Relaxed structures from a DFT study of In on Si's site at the C core of the basal 30° Shockley partial in SiC (P63mc)

They can include metastable forms and reference structures, such as a clean host or a free molecule. Learned potentials proposed many of the starting structures, and made any amorphous part.

The defect in the dipole's cell (C448InSi447, charge -1), relaxed in r2SCAN:
896
Lattice="19.1785 -20.1684 -0.681 18.2296 20.1684 0.7312 0 0 12.3107" pbc="T T T"
Si 11.897 0.266 0.044
Si 20.818 -2.199 0.133
C 15.406 -0.33 0.089
C 17.266 -17.957 0.193
Si 20.838 -17.333 0.198
C 20.897 -5.352 0.243
Si 19.105 -4.728 0.229
C 19.054 -2.834 0.158
C 24.431 -2.799 0.185
Si 15.494 -2.219 0.192
Si 26.207 -2.137 0.197
C 15.55 -15.434 0.286
C 20.883 -15.437 0.252
Si 19.112 -14.808 0.263
C 19.138 -12.911 0.293
C 24.502 -12.91 0.319
Si 15.584 -12.289 0.325
Si 20.923 -12.283 0.295
C 15.592 -10.404 0.325
C 20.931 -10.391 0.306
Si 17.369 -9.772 0.303
Si 22.714 -9.758 0.326
C 17.362 -7.879 0.285
C 22.706 -7.857 0.319
Si 15.583 -7.261 0.298
Si 20.918 -7.242 0.285
C 15.564 -5.376 0.27
Si 13.783 -4.756 0.309
Si 24.473 -4.695 0.279
C 13.747 -2.863 0.274
Si 10.256 -2.32 0.333
C 13.805 -12.904 0.364
C 10.258 -10.394 0.426
C 26.289 -10.394 0.387
Si 12.037 -9.776 0.375
C 12.035 -7.896 0.354
Si 10.254 -7.288 0.415
Si 26.285 -7.209 0.393
C 10.253 -5.42 0.418
C 26.28 -5.297 0.359
Si 28.072 -9.763 0.453
C 28.067 -7.851 0.478
Si 8.481 -4.791 0.495
Si 29.895 -4.698 0.544
C 8.496 -2.924 0.538
C 31.672 -5.349 0.597
C 29.937 -2.8 0.604
Si 8.688 0.232 0.589
C 3.202 -2.866 0.668
Si 4.98 -2.236 0.68
Si 31.751 -2.191 0.69
C 31.875 -0.297 0.837
Si 3.3 0.299 0.811
Si 35.417 0.32 0.838
Si 30.14 0.344 0.911
C 3.425 2.206 0.878
C 4.959 -0.415 0.952
C 8.852 2.119 0.993
C 30.2 2.242 1.026
Si 7.058 2.839 0.956
Si 33.738 2.845 0.962
C 7.106 4.733 1.024
Si 5.305 5.354 0.97
Si 7.114 7.869 1.046
Si 28.479 2.971 1.142
Si 10.698 5.299 1.125
Si 32.017 5.374 1.07
C 10.691 7.217 1.127
C 28.49 4.826 1.163
Si 26.71 5.419 1.24
C 26.708 7.295 1.231
Si 12.473 7.854 1.208
Si 28.488 7.903 1.171
C 12.466 9.756 1.217
Si 24.926 10.397 1.226
C 24.928 12.275 1.221
Si 12.473 12.924 1.249
C 24.998 2.251 1.315
C 12.501 4.686 1.26
C 23.183 4.751 1.322
Si 16.078 5.349 1.328
Si 21.405 5.371 1.342
C 16.054 7.245 1.284
C 21.384 7.262 1.309
Si 17.828 7.875 1.304
Si 23.154 7.894 1.284
C 17.818 9.763 1.292
C 23.15 9.772 1.265
Si 14.249 10.39 1.262
Si 19.596 10.396 1.292
C 14.253 12.291 1.282
C 19.601 12.286 1.299
Si 17.827 12.913 1.308
Si 23.158 12.907 1.267
C 17.849 14.801 1.339
C 23.172 14.785 1.298
Si 16.08 15.438 1.339
Si 21.404 15.422 1.336
Si 25.073 0.352 1.437
C 14.347 2.191 1.423
C 19.709 2.215 1.428
Si 12.527 2.786 1.353
Si 17.921 2.836 1.427
Si 23.224 2.864 1.371
C 17.868 4.725 1.359
C 16.127 17.333 1.4
Si 17.919 17.963 1.417
C 23.343 -0.297 1.526
Si 19.81 0.32 1.535
C 17.993 19.858 1.496
C 18.065 -0.322 1.576
Si 14.461 0.299 1.602
C 19.923 -17.956 1.724
Si 18.164 -17.327 1.741
C 16.397 -2.847 1.731
C 21.73 -2.822 1.695
Si 18.152 -2.21 1.686
Si 23.501 -2.181 1.689
C 12.679 -0.35 1.697
C 18.211 -15.437 1.796
Si 16.445 -14.805 1.825
Si 21.794 -14.814 1.799
C 21.818 -12.911 1.83
Si 18.251 -12.29 1.836
C 18.259 -10.4 1.841
Si 20.038 -9.765 1.841
C 14.695 -7.882 1.846
C 20.03 -7.869 1.826
Si 18.248 -7.252 1.817
C 18.226 -5.364 1.78
C 23.581 -5.332 1.82
Si 16.442 -4.739 1.791
Si 21.782 -4.717 1.776
C 27.205 -2.72 1.816
Si 12.832 -2.233 1.806
C 16.469 -12.912 1.856
Si 12.924 -12.276 1.914
Si 23.607 -12.288 1.854
C 12.928 -10.4 1.906
C 23.609 -10.39 1.872
Si 14.702 -9.772 1.866
Si 25.394 -9.755 1.916
C 25.387 -7.843 1.922
Si 12.914 -7.267 1.881
Si 23.597 -7.228 1.863
C 12.897 -5.382 1.865
Si 11.115 -4.759 1.94
Si 27.191 -4.653 1.904
C 11.075 -2.836 1.948
Si 9.365 -9.778 1.973
C 9.364 -7.905 1.96
Si 7.59 -7.283 2.02
Si 28.966 -7.222 2.035
C 7.6 -5.415 2.043
C 28.975 -5.316 2.052
Si 5.841 -4.762 2.107
Si 7.664 -2.265 2.111
Si 29.05 -2.159 2.144
Si 32.58 -4.722 2.16
C 5.883 -2.886 2.173
C 32.628 -2.825 2.228
Si 2.338 -2.207 2.216
C 7.823 -0.372 2.195
Si 34.428 -2.201 2.266
C 2.372 -0.313 2.317
Si 0.644 0.32 2.328
Si 6.005 0.274 2.305
Si 27.634 0.55 2.347
C 34.513 -0.306 2.366
Si 32.758 0.329 2.402
Si 4.346 2.818 2.433
C 29.271 -0.293 2.455
C 6.128 2.178 2.452
C 32.842 2.22 2.497
C 4.395 4.719 2.492
Si 9.779 2.727 2.618
Si 31.091 2.861 2.567
C 9.795 4.653 2.631
C 31.124 4.75 2.615
Si 8.007 5.332 2.573
C 8.014 7.242 2.595
C 27.619 2.368 2.705
Si 29.369 5.418 2.694
C 29.376 7.294 2.703
Si 9.796 7.857 2.658
C 9.79 9.763 2.682
Si 11.571 10.395 2.747
Si 25.851 2.917 2.825
C 25.827 4.789 2.798
Si 13.396 5.329 2.801
Si 24.054 5.395 2.844
C 13.377 7.232 2.762
C 24.043 7.279 2.82
Si 15.155 7.866 2.811
Si 20.494 7.882 2.846
Si 25.818 7.901 2.776
C 15.145 9.759 2.807
C 20.486 9.766 2.829
C 25.816 9.773 2.757
Si 16.926 10.393 2.829
Si 22.262 10.4 2.808
C 11.57 12.303 2.773
C 16.931 12.289 2.842
C 22.266 12.285 2.809
Si 15.153 12.915 2.831
Si 20.494 12.911 2.839
C 11.612 2.137 2.896
C 22.358 2.229 2.93
C 15.194 4.714 2.868
C 20.529 4.734 2.893
Si 18.746 5.36 2.89
C 18.722 7.253 2.85
C 15.176 14.807 2.862
C 20.512 14.793 2.871
Si 18.747 15.434 2.888
C 18.785 17.326 2.948
C 26.054 -0.247 2.99
Si 22.447 0.335 3.046
C 17.042 2.205 2.975
Si 15.242 2.824 2.95
Si 20.578 2.847 2.952
C 15.412 -0.335 3.132
C 20.702 -0.312 3.093
Si 17.154 0.31 3.089
C 19.052 -2.834 3.239
Si 20.815 -2.199 3.213
C 17.264 -17.956 3.271
Si 20.836 -17.335 3.274
C 20.887 -15.441 3.329
Si 19.114 -14.81 3.339
C 15.565 -5.377 3.345
C 20.896 -5.352 3.322
Si 19.105 -4.729 3.308
C 13.748 -2.868 3.331
C 24.448 -2.786 3.262
Si 15.494 -2.223 3.257
Si 26.236 -2.117 3.281
Si 11.795 0.255 3.293
C 15.55 -15.433 3.364
C 13.805 -12.904 3.442
C 19.14 -12.912 3.37
C 24.501 -12.918 3.395
Si 15.585 -12.288 3.402
Si 20.926 -12.289 3.371
C 15.592 -10.404 3.4
C 20.932 -10.396 3.382
Si 17.369 -9.772 3.38
Si 22.713 -9.761 3.404
C 12.034 -7.895 3.432
C 17.362 -7.879 3.361
C 22.705 -7.859 3.397
Si 15.583 -7.262 3.375
Si 20.918 -7.243 3.363
C 26.282 -5.297 3.435
Si 13.784 -4.758 3.382
Si 24.479 -4.688 3.356
C 10.257 -10.393 3.504
C 26.288 -10.395 3.466
Si 12.037 -9.776 3.451
Si 28.071 -9.764 3.53
Si 10.253 -7.289 3.483
Si 26.285 -7.209 3.47
C 10.25 -5.42 3.489
C 28.067 -7.851 3.555
Si 8.476 -4.794 3.581
Si 29.893 -4.699 3.626
C 8.478 -2.922 3.643
Si 10.23 -2.318 3.593
C 31.671 -5.35 3.675
C 3.217 -2.846 3.735
C 29.933 -2.802 3.694
Si 5.002 -2.222 3.718
Si 31.745 -2.187 3.774
C 5.079 -0.327 3.824
Si 3.322 0.307 3.84
Si 8.591 0.259 3.836
C 31.854 -0.293 3.933
Si 35.41 0.322 3.92
Si 30.099 0.352 4.005
C 3.426 2.202 3.953
Si 7.036 2.803 4.027
Si 33.737 2.847 4.04
Si 5.302 5.344 4.047
C 8.815 2.139 4.087
C 30.202 2.24 4.11
C 7.086 4.702 4.082
Si 32.017 5.374 4.147
Si 7.113 7.868 4.124
C 10.221 -0.507 4.157
Si 28.473 2.928 4.229
C 28.485 4.802 4.245
Si 10.702 5.298 4.199
C 10.694 7.216 4.204
Si 28.487 7.905 4.25
C 12.507 4.69 4.331
Si 26.712 5.414 4.318
C 26.709 7.292 4.308
Si 12.474 7.853 4.285
C 12.466 9.755 4.295
C 23.149 9.772 4.342
Si 14.249 10.39 4.34
Si 24.926 10.396 4.303
C 24.928 12.275 4.298
Si 12.472 12.924 4.327
Si 23.157 12.903 4.344
C 24.998 2.261 4.39
Si 12.538 2.795 4.425
Si 23.225 2.865 4.446
C 17.866 4.724 4.437
C 23.182 4.752 4.399
Si 16.077 5.348 4.406
Si 21.405 5.371 4.419
C 16.053 7.244 4.362
C 21.384 7.262 4.386
Si 17.828 7.874 4.382
Si 23.154 7.894 4.361
C 17.818 9.763 4.37
Si 19.597 10.396 4.37
C 14.253 12.291 4.36
C 19.601 12.287 4.377
Si 17.827 12.913 4.386
C 17.849 14.802 4.417
C 23.171 14.781 4.373
Si 16.079 15.437 4.417
Si 21.41 15.43 4.41
Si 25.112 0.369 4.497
C 14.362 2.191 4.494
C 19.707 2.214 4.507
Si 17.918 2.834 4.505
C 16.125 17.332 4.478
Si 17.916 17.964 4.496
C 23.364 -0.289 4.587
Si 19.8 0.319 4.614
C 17.98 19.858 4.582
C 12.852 -0.367 4.749
C 18.046 -0.321 4.655
Si 14.54 0.297 4.661
C 19.929 -17.961 4.801
Si 18.166 -17.331 4.819
C 16.387 -2.844 4.809
C 21.735 -2.819 4.77
Si 18.145 -2.209 4.764
Si 23.506 -2.173 4.762
C 18.214 -15.439 4.873
Si 16.446 -14.806 4.903
Si 21.791 -14.813 4.879
C 16.47 -12.912 4.933
C 21.818 -12.912 4.909
Si 18.252 -12.29 4.913
Si 23.607 -12.292 4.932
C 18.259 -10.401 4.918
C 23.61 -10.392 4.949
Si 14.707 -9.778 4.944
Si 20.038 -9.767 4.918
C 14.706 -7.895 4.924
C 20.029 -7.87 4.903
Si 18.246 -7.253 4.895
Si 23.597 -7.227 4.938
C 12.93 -5.421 4.942
C 18.223 -5.364 4.858
C 23.583 -5.332 4.894
Si 16.437 -4.738 4.87
Si 21.784 -4.715 4.852
C 27.196 -2.73 4.898
Si 12.875 -2.262 4.878
Si 12.924 -12.275 4.99
C 12.929 -10.398 4.983
Si 25.393 -9.754 4.994
C 9.365 -7.895 5.038
C 25.387 -7.842 4.999
Si 12.93 -7.287 4.959
Si 11.154 -4.839 5.014
Si 27.188 -4.656 4.983
C 11.171 -3.01 5.016
Si 9.366 -9.773 5.051
Si 7.587 -7.282 5.098
Si 28.965 -7.223 5.113
C 7.59 -5.412 5.122
C 28.972 -5.32 5.13
Si 5.828 -4.761 5.179
Si 32.581 -4.723 5.237
C 5.844 -2.88 5.238
Si 7.602 -2.254 5.195
Si 29.021 -2.147 5.223
C 32.631 -2.828 5.303
Si 2.352 -2.21 5.292
Si 34.427 -2.201 5.343
C 7.617 -0.36 5.293
C 2.424 -0.315 5.371
C 34.512 -0.306 5.441
Si 0.665 0.315 5.395
Si 5.928 0.301 5.366
C 29.158 -0.262 5.516
Si 32.765 0.331 5.472
C 6.105 2.191 5.532
Si 4.335 2.827 5.516
C 32.844 2.221 5.574
Si 31.094 2.864 5.641
C 4.389 4.722 5.571
Si 8.003 5.311 5.641
Si 9.798 2.738 5.688
C 9.8 4.655 5.705
C 31.125 4.751 5.692
C 8.01 7.227 5.666
Si 9.795 7.851 5.733
C 27.59 2.372 5.778
Si 29.371 5.42 5.763
C 13.377 7.23 5.84
C 29.377 7.295 5.777
C 9.788 9.759 5.759
C 25.817 9.774 5.834
Si 11.57 10.394 5.824
C 10.248 -0.517 5.897
Si 25.837 2.928 5.899
C 15.193 4.713 5.948
C 25.821 4.796 5.877
Si 13.396 5.326 5.881
Si 24.051 5.399 5.922
C 18.722 7.253 5.928
C 24.042 7.281 5.898
Si 15.155 7.865 5.889
Si 20.494 7.882 5.923
Si 25.818 7.902 5.853
C 15.144 9.758 5.885
C 20.486 9.766 5.906
Si 16.926 10.393 5.906
Si 22.262 10.398 5.886
C 11.569 12.302 5.851
C 16.93 12.288 5.919
C 22.266 12.284 5.886
Si 15.153 12.914 5.908
Si 20.495 12.913 5.915
C 15.176 14.806 5.939
C 20.515 14.799 5.945
C 25.946 -0.285 6.046
C 11.642 2.154 5.956
C 22.362 2.229 6.007
Si 15.238 2.822 6.03
Si 20.58 2.846 6.029
C 20.53 4.734 5.97
Si 18.747 5.359 5.967
Si 18.749 15.436 5.964
C 18.792 17.329 6.022
Si 22.459 0.335 6.114
Si 27.588 0.554 6.142
C 17.04 2.205 6.057
C 15.402 -0.331 6.24
C 20.71 -0.312 6.165
Si 11.871 0.264 6.2
Si 17.149 0.311 6.185
C 17.264 -17.956 6.348
C 19.054 -2.834 6.313
C 24.431 -2.799 6.341
Si 15.493 -2.22 6.346
Si 20.818 -2.199 6.288
Si 20.836 -17.336 6.355
C 15.55 -15.434 6.442
C 20.887 -15.442 6.408
Si 19.115 -14.81 6.417
C 19.141 -12.913 6.447
Si 20.926 -12.29 6.449
C 17.362 -7.879 6.44
Si 20.918 -7.243 6.44
C 15.564 -5.377 6.425
C 20.897 -5.352 6.398
Si 19.106 -4.729 6.384
Si 24.473 -4.695 6.434
C 13.746 -2.865 6.427
Si 26.207 -2.137 6.352
C 13.805 -12.904 6.519
C 24.503 -12.922 6.473
Si 15.584 -12.289 6.48
C 15.592 -10.404 6.48
C 20.932 -10.396 6.459
C 26.287 -10.395 6.54
Si 12.037 -9.776 6.53
Si 17.369 -9.772 6.458
Si 22.714 -9.76 6.48
C 12.034 -7.895 6.51
C 22.705 -7.858 6.474
Si 15.582 -7.261 6.453
Si 26.285 -7.209 6.549
C 26.28 -5.297 6.515
Si 13.782 -4.757 6.464
Si 10.25 -2.321 6.489
C 10.257 -10.394 6.581
Si 28.071 -9.764 6.608
C 28.067 -7.852 6.633
Si 10.253 -7.288 6.57
C 10.251 -5.418 6.573
Si 8.479 -4.789 6.647
Si 29.894 -4.698 6.699
C 8.49 -2.913 6.685
Si 8.665 0.242 6.748
C 31.671 -5.35 6.752
C 3.216 -2.849 6.818
C 29.937 -2.8 6.759
Si 5 -2.226 6.798
Si 31.75 -2.191 6.846
C 5.07 -0.332 6.869
Si 3.32 0.304 6.931
C 31.874 -0.297 6.993
Si 35.409 0.321 6.991
C 3.425 2.199 7.035
Si 30.138 0.344 7.067
C 8.851 2.114 7.147
Si 7.05 2.785 7.106
Si 33.737 2.846 7.118
Si 5.306 5.338 7.126
C 30.2 2.242 7.181
C 7.094 4.69 7.157
Si 32.016 5.374 7.225
Si 7.113 7.868 7.197
Si 28.479 2.971 7.298
C 28.489 4.826 7.318
Si 10.701 5.298 7.279
C 10.694 7.215 7.281
Si 28.488 7.903 7.327
C 12.503 4.685 7.414
Si 26.71 5.419 7.396
C 16.054 7.245 7.439
C 26.708 7.295 7.386
Si 12.474 7.854 7.362
Si 23.154 7.894 7.439
C 12.466 9.755 7.372
C 17.818 9.763 7.447
C 23.149 9.771 7.42
Si 14.249 10.39 7.417
Si 19.597 10.396 7.446
Si 24.926 10.395 7.381
C 14.253 12.291 7.437
C 24.928 12.273 7.376
Si 12.473 12.924 7.404
Si 23.157 12.902 7.422
C 23.171 14.779 7.45
C 24.998 2.252 7.471
Si 12.527 2.786 7.509
Si 23.224 2.864 7.527
C 17.868 4.725 7.514
C 23.183 4.751 7.477
Si 16.079 5.349 7.483
Si 21.405 5.371 7.498
C 21.384 7.261 7.464
Si 17.828 7.875 7.46
C 19.601 12.287 7.452
Si 17.827 12.913 7.462
C 17.848 14.801 7.492
Si 16.079 15.437 7.493
Si 21.409 15.428 7.49
Si 25.073 0.352 7.592
C 14.347 2.19 7.577
C 19.709 2.215 7.583
Si 17.921 2.836 7.581
C 16.124 17.332 7.554
Si 17.915 17.963 7.57
C 17.98 19.858 7.645
C 18.064 -0.322 7.728
C 23.343 -0.297 7.682
Si 19.81 0.32 7.689
Si 18.152 -2.21 7.84
Si 23.501 -2.181 7.845
C 12.677 -0.353 7.843
Si 14.459 0.298 7.752
C 19.926 -17.958 7.879
Si 18.165 -17.328 7.896
C 18.212 -15.438 7.95
C 18.226 -5.364 7.935
Si 16.442 -4.739 7.946
Si 21.782 -4.717 7.931
C 16.397 -2.847 7.885
C 21.73 -2.822 7.85
Si 16.446 -14.805 7.98
Si 21.795 -14.816 7.958
C 16.47 -12.912 8.01
C 21.819 -12.912 7.987
Si 18.251 -12.29 7.991
Si 23.607 -12.289 8.008
C 18.259 -10.401 7.995
C 23.609 -10.39 8.025
Si 14.702 -9.772 8.022
Si 20.038 -9.765 7.994
C 14.695 -7.882 8.001
C 20.03 -7.869 7.98
Si 12.913 -7.267 8.037
Si 18.248 -7.252 7.972
Si 23.597 -7.228 8.017
C 12.897 -5.382 8.02
C 23.581 -5.332 7.975
C 27.205 -2.72 7.972
Si 12.831 -2.236 7.958
Si 12.924 -12.276 8.069
C 12.928 -10.4 8.061
Si 9.365 -9.778 8.129
Si 25.394 -9.755 8.071
C 9.364 -7.905 8.115
C 25.387 -7.843 8.077
Si 11.114 -4.76 8.095
Si 27.191 -4.653 8.06
C 11.074 -2.837 8.099
Si 7.59 -7.282 8.174
Si 28.966 -7.222 8.19
C 7.601 -5.414 8.195
C 28.975 -5.316 8.207
Si 5.84 -4.764 8.251
Si 32.58 -4.722 8.315
C 5.881 -2.887 8.299
Si 7.664 -2.268 8.271
Si 29.05 -2.159 8.3
C 7.827 -0.376 8.346
C 32.628 -2.825 8.383
Si 2.337 -2.212 8.368
Si 34.428 -2.201 8.422
C 2.373 -0.317 8.428
Si 6.008 0.269 8.399
C 34.513 -0.306 8.522
Si 0.644 0.318 8.463
Si 27.634 0.55 8.503
C 29.271 -0.293 8.611
Si 32.758 0.329 8.558
C 6.128 2.171 8.614
Si 4.348 2.815 8.595
C 4.397 4.716 8.649
C 32.842 2.22 8.652
Si 31.091 2.861 8.722
Si 8.009 5.33 8.711
C 8.014 7.241 8.736
Si 9.782 2.726 8.779
C 9.797 4.651 8.781
C 31.124 4.75 8.77
Si 29.37 5.418 8.849
Si 9.796 7.857 8.809
C 9.79 9.763 8.836
C 27.619 2.368 8.861
C 13.377 7.232 8.917
C 29.376 7.294 8.858
Si 25.818 7.901 8.932
C 25.816 9.773 8.913
Si 11.571 10.395 8.902
C 11.57 12.303 8.928
Si 25.851 2.917 8.98
C 15.195 4.714 9.023
C 20.528 4.734 9.049
C 25.827 4.789 8.953
Si 13.397 5.329 8.956
Si 18.746 5.36 9.045
Si 24.054 5.395 9
C 18.722 7.253 9.006
C 24.043 7.279 8.975
Si 15.155 7.866 8.967
Si 20.494 7.882 9.001
C 15.145 9.759 8.962
C 20.486 9.766 8.984
Si 16.926 10.393 8.984
Si 22.262 10.399 8.964
C 16.931 12.289 8.997
C 22.266 12.284 8.964
Si 15.153 12.915 8.986
Si 20.494 12.91 8.991
C 15.176 14.807 9.017
C 20.511 14.791 9.02
Si 18.746 15.433 9.041
C 26.053 -0.247 9.146
C 11.618 2.137 9.05
C 17.043 2.206 9.13
C 22.358 2.229 9.085
Si 15.243 2.824 9.104
Si 20.578 2.847 9.107
C 18.784 17.324 9.097
C 20.702 -0.312 9.248
Si 17.156 0.31 9.242
Si 22.447 0.335 9.202
C 15.415 -0.335 9.283
C 17.266 -17.957 9.426
Si 20.843 -17.337 9.431
C 19.052 -2.834 9.394
C 24.448 -2.786 9.417
Si 15.494 -2.223 9.411
Si 20.815 -2.199 9.368
Si 26.236 -2.117 9.436
Si 11.815 0.254 9.445
C 15.551 -15.434 9.519
C 20.885 -15.439 9.485
Si 19.114 -14.81 9.493
C 19.139 -12.912 9.524
C 24.5 -12.908 9.549
Si 20.923 -12.284 9.525
C 20.93 -10.392 9.535
Si 17.369 -9.772 9.535
C 17.363 -7.879 9.516
Si 15.583 -7.262 9.531
Si 20.918 -7.243 9.518
C 15.565 -5.377 9.5
C 20.896 -5.352 9.477
Si 13.784 -4.759 9.537
Si 19.104 -4.729 9.463
Si 24.479 -4.688 9.511
C 13.748 -2.868 9.484
C 13.806 -12.905 9.597
Si 15.585 -12.289 9.557
C 15.593 -10.404 9.555
C 26.289 -10.394 9.619
Si 12.037 -9.776 9.606
Si 22.713 -9.76 9.558
C 12.035 -7.896 9.587
C 22.705 -7.858 9.552
Si 10.253 -7.29 9.638
Si 26.285 -7.209 9.625
C 10.252 -5.423 9.643
C 26.282 -5.297 9.591
C 10.257 -10.393 9.66
Si 28.072 -9.763 9.685
C 28.067 -7.851 9.711
Si 8.478 -4.796 9.734
Si 10.235 -2.316 9.747
C 4.968 -0.422 9.736
C 31.671 -5.349 9.831
Si 29.893 -4.699 9.782
C 8.484 -2.932 9.792
C 29.933 -2.802 9.849
Si 4.978 -2.251 9.836
C 3.199 -2.872 9.886
Si 31.746 -2.187 9.93
Si 8.621 0.247 9.997
Si 3.308 0.293 9.958
C 31.856 -0.293 10.089
Si 35.419 0.32 10.072
C 3.434 2.2 10.112
Si 30.1 0.352 10.161
C 8.818 2.141 10.244
Si 7.047 2.849 10.191
Si 33.739 2.846 10.195
C 7.099 4.742 10.218
Si 5.302 5.357 10.204
C 10.264 -0.504 10.287
C 30.203 2.24 10.265
Si 32.018 5.374 10.302
Si 7.114 7.868 10.274
Si 28.474 2.927 10.384
C 28.485 4.802 10.4
Si 10.701 5.299 10.354
C 10.692 7.217 10.357
Si 12.474 7.853 10.44
Si 28.487 7.905 10.405
C 24.998 2.261 10.545
C 12.507 4.691 10.486
Si 26.712 5.414 10.474
C 16.053 7.244 10.518
C 21.384 7.262 10.542
C 26.709 7.292 10.464
Si 17.828 7.874 10.538
Si 23.154 7.895 10.516
C 12.466 9.755 10.45
C 17.818 9.762 10.525
C 23.15 9.772 10.497
Si 14.25 10.39 10.495
Si 19.596 10.396 10.524
Si 24.926 10.397 10.459
C 14.253 12.291 10.515
C 19.602 12.286 10.531
C 24.929 12.276 10.453
Si 12.473 12.924 10.482
Si 17.827 12.913 10.541
Si 23.158 12.907 10.499
C 23.171 14.785 10.525
C 14.367 2.193 10.649
Si 12.542 2.796 10.58
Si 23.225 2.865 10.602
C 17.866 4.724 10.592
C 23.182 4.752 10.554
Si 16.077 5.348 10.562
Si 21.405 5.372 10.575
C 17.849 14.801 10.572
Si 16.08 15.437 10.571
Si 21.402 15.419 10.565
C 16.127 17.332 10.632
Si 17.92 17.962 10.649
C 23.363 -0.289 10.742
Si 25.112 0.369 10.653
C 19.707 2.214 10.662
Si 17.918 2.835 10.66
C 17.993 19.857 10.73
C 18.046 -0.32 10.81
Si 14.554 0.299 10.816
Si 19.8 0.319 10.769
C 21.734 -2.819 10.925
Si 18.145 -2.209 10.919
Si 23.506 -2.174 10.917
C 12.874 -0.366 10.902
C 19.933 -17.962 10.956
Si 18.169 -17.332 10.974
C 18.214 -15.439 11.028
Si 21.78 -14.791 11.035
Si 18.246 -7.252 11.05
C 18.223 -5.363 11.013
C 23.583 -5.332 11.049
Si 16.437 -4.738 11.025
Si 21.784 -4.715 11.007
C 16.386 -2.843 10.965
Si 12.878 -2.26 11.034
Si 16.446 -14.806 11.058
C 16.469 -12.912 11.088
C 21.808 -12.895 11.064
Si 12.924 -12.275 11.146
Si 18.251 -12.29 11.069
Si 23.604 -12.287 11.087
C 12.929 -10.399 11.138
C 18.259 -10.4 11.073
C 23.609 -10.388 11.105
Si 14.708 -9.778 11.099
Si 20.038 -9.766 11.073
Si 25.394 -9.755 11.149
C 14.707 -7.895 11.079
C 20.029 -7.869 11.059
Si 12.931 -7.288 11.114
Si 23.598 -7.228 11.093
C 12.931 -5.422 11.097
Si 27.188 -4.656 11.138
C 27.196 -2.73 11.053
Si 9.365 -9.772 11.207
C 9.365 -7.895 11.193
C 25.388 -7.842 11.154
Si 11.155 -4.84 11.169
C 11.175 -3.014 11.169
Si 7.586 -7.278 11.254
Si 28.966 -7.223 11.268
C 7.589 -5.409 11.277
C 28.973 -5.319 11.286
Si 5.825 -4.747 11.336
Si 32.582 -4.723 11.392
C 5.834 -2.86 11.392
Si 7.616 -2.257 11.351
Si 2.355 -2.218 11.447
Si 29.021 -2.147 11.379
C 7.765 -0.43 11.442
C 32.633 -2.828 11.459
Si 34.431 -2.201 11.498
C 2.435 -0.322 11.525
Si 0.677 0.312 11.549
In 5.851 0.352 11.505
C 34.52 -0.307 11.596
Si 32.771 0.331 11.627
C 29.159 -0.262 11.671
C 32.846 2.221 11.729
C 6.126 2.451 11.717
Si 4.34 2.881 11.679
C 4.366 4.769 11.727
Si 9.8 2.738 11.844
Si 31.095 2.863 11.796
C 31.125 4.751 11.847
Si 8.006 5.326 11.798
C 8.012 7.239 11.822
C 27.59 2.372 11.934
C 9.801 4.659 11.861
Si 29.371 5.42 11.918
C 29.377 7.295 11.932
Si 9.795 7.855 11.888
C 9.79 9.762 11.914
C 25.821 4.796 12.032
Si 13.394 5.326 12.037
C 13.375 7.23 11.996
Si 15.154 7.865 12.045
Si 25.818 7.902 12.008
C 15.144 9.758 12.04
C 25.816 9.775 11.99
Si 11.571 10.395 11.98
Si 22.263 10.4 12.041
C 11.57 12.303 12.006
C 22.267 12.285 12.042
C 10.293 -0.52 12.068
C 11.649 2.156 12.11
Si 25.837 2.928 12.055
C 15.192 4.713 12.104
C 20.53 4.734 12.126
Si 18.747 5.359 12.123
Si 24.051 5.399 12.077
C 18.722 7.253 12.083
C 24.042 7.281 12.053
Si 20.494 7.882 12.079
C 20.486 9.767 12.062
Si 16.926 10.393 12.062
C 16.931 12.288 12.075
Si 15.153 12.915 12.064
Si 20.494 12.909 12.071
C 15.177 14.806 12.095
C 20.512 14.789 12.102
Si 18.749 15.433 12.12
C 25.946 -0.285 12.201
C 17.041 2.206 12.213
C 22.361 2.229 12.162
Si 15.239 2.823 12.186
Si 20.58 2.846 12.185
C 18.791 17.327 12.178
C 20.71 -0.312 12.321
Si 17.152 0.311 12.343
Si 22.458 0.335 12.269
Si 27.588 0.554 12.297
